Relaxed crystal structures

W3TeS5 (Cmc21), relaxed in r2SCAN+rVV10:
{"group": "Cmc2_1", "cell": {"a": 9.659, "b": 5.578, "c": 13.07}, "sites": [["W", "4a", 0, 0.3224, 0.25], ["W", "8b", 0.3302, 0.3319, 0.2507], ["Te", "4a", 0, 0.6614, 0.399], ["S", "8b", 0.3336, 0.6624, 0.3687], ["S", "4a", 0, 0.6634, 0.1365], ["S", "8b", 0.3326, 0.6613, 0.131]]}

TlMo3Re3Te6Se2 (R3), relaxed in r2SCAN+rVV10:
{"group": "R3", "cell": {"a": 10.163, "c": 12.267}, "sites": [["Tl", "3a", 0, 0, 0], ["Mo", "9b", 0.0072, 0.1534, 0.4057], ["Re", "9b", 0.9922, 0.8458, 0.5864], ["Te", "9b", 0.3324, 0.305, 0.4107], ["Te", "9b", 0.6761, 0.7004, 0.5841], ["Se", "3a", 0, 0, 0.2432], ["Se", "3a", 0, 0, 0.7462]]}

InMo3Re3Te6Se2 (R3), relaxed in r2SCAN+rVV10:
{"group": "R3", "cell": {"a": 10.122, "c": 12.191}, "sites": [["In", "3a", 0, 0, 0], ["Mo", "9b", 0.0082, 0.1547, 0.4015], ["Re", "9b", 0.991, 0.8447, 0.5834], ["Te", "9b", 0.3353, 0.3046, 0.407], ["Te", "9b", 0.6728, 0.7009, 0.5807], ["Se", "3a", 0, 0, 0.2378], ["Se", "3a", 0, 0, 0.7446]]}

Mo3TeS5 (Cmc21), relaxed in r2SCAN+rVV10:
{"group": "Cmc2_1", "cell": {"a": 9.671, "b": 5.585, "c": 12.978}, "sites": [["Mo", "4a", 0, 0.3215, 0.25], ["Mo", "8b", 0.3298, 0.3321, 0.2508], ["Te", "4a", 0, 0.6611, 0.3991], ["S", "8b", 0.3336, 0.6622, 0.3694], ["S", "4a", 0, 0.6633, 0.1367], ["S", "8b", 0.3326, 0.6611, 0.1306]]}

ScZrRh2SbTe (P-4m2), relaxed in r2SCAN+rVV10:
{"group": "P-4m2", "cell": {"a": 4.432, "c": 6.271}, "sites": [["Sc", "1a", 0, 0, 0], ["Te", "1b", 0.5, 0.5, 0], ["Zr", "1c", 0.5, 0.5, 0.5], ["Sb", "1d", 0, 0, 0.5], ["Rh", "2g", 0, 0.5, 0.2525]]}

ScTiRh2SbTe (P-4m2), relaxed in r2SCAN:
{"group": "P-4m2", "cell": {"a": 4.374, "c": 6.205}, "sites": [["Sc", "1a", 0, 0, 0], ["Te", "1b", 0.5, 0.5, 0], ["Ti", "1c", 0.5, 0.5, 0.5], ["Sb", "1d", 0, 0, 0.5], ["Rh", "2g", 0, 0.5, 0.2601]]}

Sc3TiRh4SbTe3 (P-43m), relaxed in r2SCAN+rVV10:
{"group": "P-43m", "cell": {"a": 6.215}, "sites": [["Ti", "1a", 0, 0, 0], ["Sb", "1b", 0.5, 0.5, 0.5], ["Sc", "3c", 0, 0.5, 0.5], ["Te", "3d", 0.5, 0, 0], ["Rh", "4e", 0.2398, 0.2398, 0.2398]]}

Sc3ZrRh4SbTe3 (P-43m), relaxed in r2SCAN:
{"group": "P-43m", "cell": {"a": 6.286}, "sites": [["Zr", "1a", 0, 0, 0], ["Sb", "1b", 0.5, 0.5, 0.5], ["Sc", "3c", 0, 0.5, 0.5], ["Te", "3d", 0.5, 0, 0], ["Rh", "4e", 0.2447, 0.2447, 0.2447]]}

Sc3TiRh4BiTe3 (P-43m), relaxed in r2SCAN+rVV10:
{"group": "P-43m", "cell": {"a": 6.244}, "sites": [["Ti", "1a", 0, 0, 0], ["Bi", "1b", 0.5, 0.5, 0.5], ["Sc", "3c", 0, 0.5, 0.5], ["Te", "3d", 0.5, 0, 0], ["Rh", "4e", 0.2362, 0.2362, 0.2362]]}
